Relaxed structures from a DFT study of S on Se's site in free-standing monolayer 1T-HfSe2

They can include metastable forms and reference structures, such as a clean host or a free molecule. Learned potentials proposed many of the starting structures, and made any amorphous part.

A slab (Hf36SSe71, charge -1, net moment 1 μB), relaxed in r2SCAN+rVV10:
108
Lattice="22.5286 0 0 -11.2643 19.5103 0 0 0 19" pbc="T T F"
Se 1.888 1.074 7.92
Se 5.636 1.082 7.948
Se 20.636 1.075 7.92
Se 3.751 4.334 7.939
Se 18.776 4.334 7.944
Se -0.002 4.351 7.912
Se -1.882 7.594 7.95
Se 1.88 7.593 7.943
Se 9.387 1.082 7.964
Se 13.142 1.083 7.963
Se 16.891 1.084 7.959
Se 7.509 4.336 7.95
Se 11.265 4.336 7.963
Se 15.02 4.336 7.956
Se 5.631 7.59 7.955
Se 9.389 7.591 7.957
Se 13.141 7.59 7.964
Se 16.896 7.588 7.955
Se -3.757 10.842 7.96
Se -0.001 10.844 7.963
Se 3.756 10.843 7.958
Se 7.51 10.843 7.967
Se 11.265 10.843 7.963
Se 15.018 10.842 7.968
Se -5.634 14.091 7.97
Se -1.878 14.092 7.966
Se 1.877 14.094 7.971
Se 5.632 14.092 7.967
Se 9.386 14.093 7.969
Se 13.141 14.092 7.963
Se -7.509 17.336 7.954
Se -3.755 17.34 7.968
Se 0.001 17.342 7.967
Se 3.754 17.342 7.972
Se 7.507 17.338 7.958
Se 11.262 17.345 7.953
Hf -0.001 0.027 9.492
Hf 3.748 -0.001 9.5
Hf 7.507 0.001 9.519
Hf 11.265 0.001 9.525
Hf 15.022 0.001 9.525
Hf 18.779 0.006 9.506
Hf -1.854 3.244 9.489
Hf 1.857 3.242 9.482
Hf 5.621 3.248 9.502
Hf 9.384 3.251 9.515
Hf 13.143 3.251 9.52
Hf 16.904 3.253 9.51
Hf -3.75 6.497 9.505
Hf 0.004 6.504 9.493
Hf 3.754 6.499 9.503
Hf 7.507 6.5 9.512
Hf 11.265 6.503 9.518
Hf 15.022 6.503 9.517
Hf -5.631 9.754 9.521
Hf -1.878 9.753 9.516
Hf 1.878 9.756 9.513
Hf 5.633 9.755 9.518
Hf 9.387 9.754 9.522
Hf 13.143 9.756 9.523
Hf -7.509 13.009 9.526
Hf -3.755 13.007 9.526
Hf 0 13.007 9.525
Hf 3.756 13.008 9.526
Hf 7.511 13.009 9.526
Hf 11.264 13.008 9.526
Hf -5.635 16.26 9.525
Hf -1.879 16.26 9.527
Hf 1.878 16.259 9.529
Hf 5.635 16.262 9.527
Hf 9.39 16.266 9.516
Hf 13.134 16.263 9.515
S 0.004 2.17 10.85
Se 1.871 5.4 11.048
Se 3.733 2.172 11.056
Se 7.501 2.171 11.067
Se 11.263 2.171 11.081
Se 15.029 2.172 11.073
Se 18.798 2.172 11.063
Se -1.865 5.401 11.056
Se 5.626 5.415 11.066
Se 9.384 5.418 11.071
Se 13.144 5.42 11.079
Se 16.906 5.417 11.068
Se -3.749 8.661 11.069
Se 0.002 8.659 11.069
Se 3.754 8.66 11.066
Se 7.509 8.667 11.078
Se 11.265 8.668 11.077
Se 15.022 8.668 11.082
Se -5.632 11.92 11.085
Se -1.876 11.917 11.078
Se 1.878 11.916 11.082
Se 5.634 11.918 11.079
Se 9.388 11.922 11.085
Se 13.143 11.922 11.081
Se -7.514 15.179 11.077
Se -3.756 15.175 11.087
Se 0.001 15.173 11.083
Se 3.757 15.173 11.088
Se 7.517 15.178 11.08
Se 11.266 15.182 11.082
Se -9.398 18.447 11.064
Se -5.64 18.432 11.07
Se -1.88 18.429 11.084
Se 1.88 18.428 11.082
Se 5.642 18.432 11.08
Se 9.402 18.446 11.061

A slab (Hf36SSe71, charge -2), relaxed in r2SCAN+rVV10:
108
Lattice="22.5286 0 0 -11.2643 19.5103 0 0 0 19" pbc="T T F"
Se 1.893 1.075 7.916
Se 5.64 1.083 7.95
Se 20.641 1.075 7.911
Se 0.003 4.349 7.906
Se 3.755 4.334 7.941
Se 18.777 4.334 7.94
Se -1.88 7.594 7.941
Se 1.885 7.593 7.937
Se 9.389 1.084 7.964
Se 13.142 1.084 7.96
Se 16.893 1.084 7.95
Se 7.513 4.337 7.954
Se 11.266 4.338 7.967
Se 15.021 4.337 7.953
Se 5.636 7.59 7.953
Se 9.391 7.592 7.962
Se 13.142 7.593 7.965
Se 16.897 7.591 7.951
Se -3.756 10.844 7.959
Se 0.001 10.845 7.959
Se 3.761 10.842 7.955
Se 7.515 10.842 7.971
Se 11.267 10.843 7.97
Se 15.019 10.844 7.975
Se -5.633 14.092 7.972
Se -1.877 14.094 7.965
Se 1.879 14.094 7.965
Se 5.637 14.092 7.963
Se 9.39 14.092 7.968
Se 13.144 14.092 7.969
Se -7.505 17.336 7.958
Se -3.753 17.341 7.974
Se 0.001 17.342 7.967
Se 3.756 17.343 7.969
Se 7.511 17.337 7.953
Se 11.266 17.344 7.954
Hf 0.002 0.028 9.489
Hf 3.751 0.002 9.503
Hf 7.509 0.001 9.524
Hf 11.266 0.002 9.527
Hf 15.024 0.002 9.522
Hf 18.782 0.005 9.502
Hf -1.852 3.243 9.482
Hf 1.86 3.242 9.485
Hf 5.626 3.251 9.507
Hf 9.387 3.252 9.52
Hf 13.146 3.252 9.52
Hf 16.906 3.251 9.505
Hf -3.749 6.497 9.5
Hf 0.004 6.501 9.488
Hf 3.756 6.498 9.503
Hf 7.511 6.502 9.518
Hf 11.268 6.504 9.524
Hf 15.024 6.503 9.517
Hf -5.629 9.755 9.523
Hf -1.876 9.752 9.512
Hf 1.879 9.753 9.51
Hf 5.635 9.755 9.52
Hf 9.39 9.756 9.53
Hf 13.145 9.757 9.531
Hf -7.507 13.011 9.535
Hf -3.752 13.008 9.529
Hf 0.002 13.006 9.523
Hf 3.757 13.008 9.522
Hf 7.512 13.01 9.528
Hf 11.267 13.011 9.534
Hf -9.392 16.266 9.52
Hf -5.633 16.261 9.532
Hf -1.876 16.26 9.531
Hf 1.88 16.26 9.528
Hf 5.636 16.262 9.524
Hf 9.391 16.267 9.516
S 0.002 2.172 10.848
Se 3.733 2.174 11.062
Se 7.503 2.173 11.072
Se 11.267 2.172 11.085
Se 15.032 2.172 11.071
Se 18.8 2.174 11.059
Se -1.864 5.4 11.053
Se 1.871 5.401 11.051
Se 5.626 5.417 11.073
Se 9.387 5.419 11.081
Se 13.148 5.419 11.083
Se 16.91 5.416 11.069
Se -3.746 8.66 11.066
Se 0.003 8.66 11.066
Se 3.753 8.662 11.065
Se 7.508 8.669 11.085
Se 11.267 8.669 11.084
Se 15.026 8.668 11.086
Se -5.628 11.919 11.092
Se -1.872 11.916 11.081
Se 1.88 11.917 11.081
Se 5.634 11.92 11.084
Se 9.388 11.925 11.094
Se 13.144 11.924 11.094
Se -7.513 15.183 11.085
Se -3.753 15.176 11.093
Se 0.004 15.173 11.082
Se 3.76 15.175 11.087
Se 7.518 15.182 11.079
Se 11.265 15.186 11.089
Se -5.638 18.435 11.08
Se -1.877 18.43 11.09
Se 1.884 18.429 11.085
Se 5.644 18.434 11.078
Se 9.404 18.449 11.063
Se -9.399 18.45 11.069

A slab (Hf36SSe71, charge -2), relaxed in r2SCAN+rVV10:
108
Lattice="22.5286 0 0 -11.2643 19.5103 0 0 0 19" pbc="T T F"
Se 1.891 1.076 7.911
Se 5.64 1.084 7.945
Se 20.639 1.077 7.914
Se 3.753 4.336 7.939
Se 18.777 4.336 7.945
Se 0 4.352 7.91
Se -1.881 7.595 7.948
Se 1.881 7.596 7.945
Se 11.265 17.346 7.95
Se 9.39 1.085 7.959
Se 13.143 1.085 7.962
Se 16.892 1.085 7.952
Se 7.512 4.337 7.95
Se 11.267 4.338 7.966
Se 15.021 4.337 7.956
Se 5.634 7.592 7.952
Se 9.391 7.592 7.96
Se 13.143 7.591 7.963
Se 16.898 7.591 7.958
Se -3.755 10.842 7.964
Se 0.001 10.844 7.968
Se 3.757 10.843 7.961
Se 7.512 10.843 7.97
Se 11.267 10.842 7.965
Se 15.021 10.842 7.973
Se -5.631 14.091 7.967
Se -1.876 14.093 7.969
Se 1.878 14.094 7.969
Se 5.634 14.093 7.966
Se 9.388 14.093 7.963
Se 13.144 14.092 7.962
Se -7.506 17.337 7.95
Se -3.752 17.341 7.969
Se 0.002 17.342 7.967
Se 3.755 17.343 7.972
Se 7.508 17.338 7.953
Hf 0.001 0.027 9.487
Hf 3.752 0.004 9.497
Hf 7.509 0.003 9.518
Hf 11.266 0.003 9.526
Hf 15.023 0.003 9.524
Hf 18.779 0.005 9.503
Hf -1.854 3.241 9.486
Hf 1.857 3.241 9.482
Hf 5.625 3.253 9.502
Hf 9.386 3.253 9.517
Hf 13.145 3.253 9.521
Hf 16.906 3.253 9.51
Hf -3.749 6.498 9.508
Hf 0.002 6.501 9.496
Hf 3.752 6.499 9.503
Hf 7.508 6.503 9.515
Hf 11.266 6.505 9.522
Hf 15.023 6.504 9.521
Hf -5.63 9.755 9.526
Hf -1.876 9.754 9.522
Hf 1.879 9.755 9.519
Hf 5.633 9.756 9.521
Hf 9.388 9.757 9.525
Hf 13.144 9.757 9.528
Hf -7.508 13.011 9.529
Hf -3.754 13.008 9.53
Hf 0.001 13.008 9.53
Hf 3.757 13.009 9.528
Hf 7.512 13.011 9.527
Hf 11.266 13.011 9.526
Hf -9.39 16.267 9.513
Hf -5.633 16.262 9.524
Hf -1.877 16.261 9.53
Hf 1.879 16.261 9.531
Hf 5.636 16.262 9.526
Hf 9.392 16.268 9.514
S 0.003 2.171 10.847
Se 3.733 2.174 11.056
Se 7.501 2.174 11.067
Se 11.264 2.173 11.083
Se 15.029 2.173 11.073
Se 18.8 2.173 11.062
Se -1.865 5.399 11.059
Se 1.871 5.399 11.055
Se 5.625 5.416 11.069
Se 9.385 5.42 11.079
Se 13.144 5.42 11.083
Se 16.907 5.417 11.076
Se -3.75 8.662 11.074
Se 0.002 8.661 11.074
Se 3.754 8.661 11.069
Se 7.509 8.669 11.083
Se 11.265 8.671 11.081
Se 15.022 8.67 11.087
Se -5.632 11.923 11.09
Se -1.875 11.919 11.089
Se 1.879 11.919 11.087
Se 5.635 11.922 11.087
Se 9.388 11.925 11.088
Se 13.143 11.926 11.09
Se -7.514 15.185 11.077
Se -3.757 15.179 11.09
Se 0.001 15.176 11.085
Se 3.759 15.178 11.09
Se 7.518 15.183 11.078
Se 11.266 15.187 11.082
Se -9.399 18.45 11.062
Se -5.64 18.436 11.075
Se -1.88 18.432 11.086
Se 1.882 18.431 11.088
Se 5.643 18.435 11.079
Se 9.404 18.449 11.064

A slab (Hf36SSe71), relaxed in rev-vdW-DF2:
108
Lattice="22.4991 0 0 -11.2495 19.4848 0 0 0 19" pbc="T T F"
Se 1.889 1.074 7.9
Se 5.631 1.083 7.936
Se 9.376 1.083 7.948
Se 13.123 1.083 7.948
Se 16.868 1.083 7.936
Se 20.609 1.075 7.902
Se 0 4.348 7.901
Se 3.749 4.33 7.925
Se 7.501 4.331 7.945
Se 11.25 4.33 7.95
Se 14.999 4.331 7.944
Se 18.751 4.329 7.925
Se -1.879 7.583 7.936
Se 1.878 7.583 7.936
Se 5.626 7.577 7.945
Se 16.873 7.577 7.945
Se -3.751 10.826 7.948
Se 0 10.827 7.947
Se 3.751 10.826 7.949
Se 7.5 10.824 7.95
Se 14.999 10.825 7.949
Se -5.624 14.071 7.948
Se 5.624 14.071 7.948
Se 9.375 14.071 7.944
Se 13.124 14.072 7.943
Se -7.497 17.316 7.936
Se -3.748 17.319 7.947
Se 3.748 17.319 7.947
Se 7.497 17.314 7.936
Se 11.249 17.323 7.924
Se 9.375 7.578 7.95
Se 13.124 7.578 7.951
Se 11.25 10.824 7.95
Se -1.875 14.072 7.951
Se 1.875 14.072 7.951
Se 0 17.319 7.951
Hf 0.001 0.024 9.487
Hf 3.746 0.002 9.5
Hf 7.498 0 9.521
Hf 11.25 0 9.525
Hf 15.001 0 9.52
Hf 18.754 0.003 9.497
Hf -1.859 3.236 9.489
Hf 1.854 3.238 9.483
Hf 5.616 3.246 9.509
Hf 9.372 3.247 9.522
Hf 13.124 3.247 9.523
Hf 16.878 3.248 9.507
Hf -3.745 6.489 9.509
Hf 0.003 6.491 9.499
Hf 3.749 6.49 9.509
Hf 7.498 6.493 9.521
Hf 11.25 6.495 9.525
Hf 15.002 6.495 9.522
Hf -5.623 9.742 9.522
Hf -1.875 9.74 9.52
Hf 1.875 9.741 9.521
Hf 5.624 9.742 9.523
Hf 9.374 9.742 9.525
Hf 13.125 9.743 9.525
Hf -7.5 12.992 9.523
Hf -3.75 12.99 9.525
Hf 0 12.989 9.525
Hf 3.75 12.99 9.525
Hf 7.501 12.992 9.522
Hf 11.249 12.993 9.521
Hf -9.379 16.243 9.506
Hf -5.627 16.239 9.52
Hf -1.876 16.237 9.525
Hf 1.875 16.237 9.525
Hf 5.626 16.239 9.521
Hf 9.377 16.245 9.508
S 0.001 2.166 10.855
Se 3.727 2.169 11.073
Se 7.491 2.167 11.091
Se 11.25 2.166 11.098
Se 15.009 2.167 11.091
Se 18.772 2.168 11.073
Se -1.866 5.391 11.073
Se 1.866 5.391 11.073
Se 5.617 5.408 11.089
Se 9.372 5.411 11.098
Se 13.127 5.412 11.098
Se 16.882 5.407 11.089
Se 0 8.649 11.087
Se -3.747 8.651 11.091
Se 3.747 8.65 11.091
Se 7.498 8.658 11.098
Se 11.25 8.66 11.1
Se 15.002 8.658 11.097
Se -5.626 11.907 11.098
Se -1.875 11.904 11.098
Se 1.875 11.904 11.098
Se 5.626 11.907 11.098
Se 9.376 11.911 11.097
Se 13.124 11.911 11.097
Se -7.507 15.162 11.09
Se -3.753 15.156 11.097
Se 0 15.155 11.099
Se 3.753 15.156 11.098
Se 7.507 15.162 11.091
Se 11.25 15.165 11.088
Se -9.389 18.421 11.073
Se -5.635 18.407 11.087
Se -1.878 18.404 11.098
Se 1.878 18.404 11.098
Se 5.635 18.408 11.087
Se 9.388 18.421 11.073
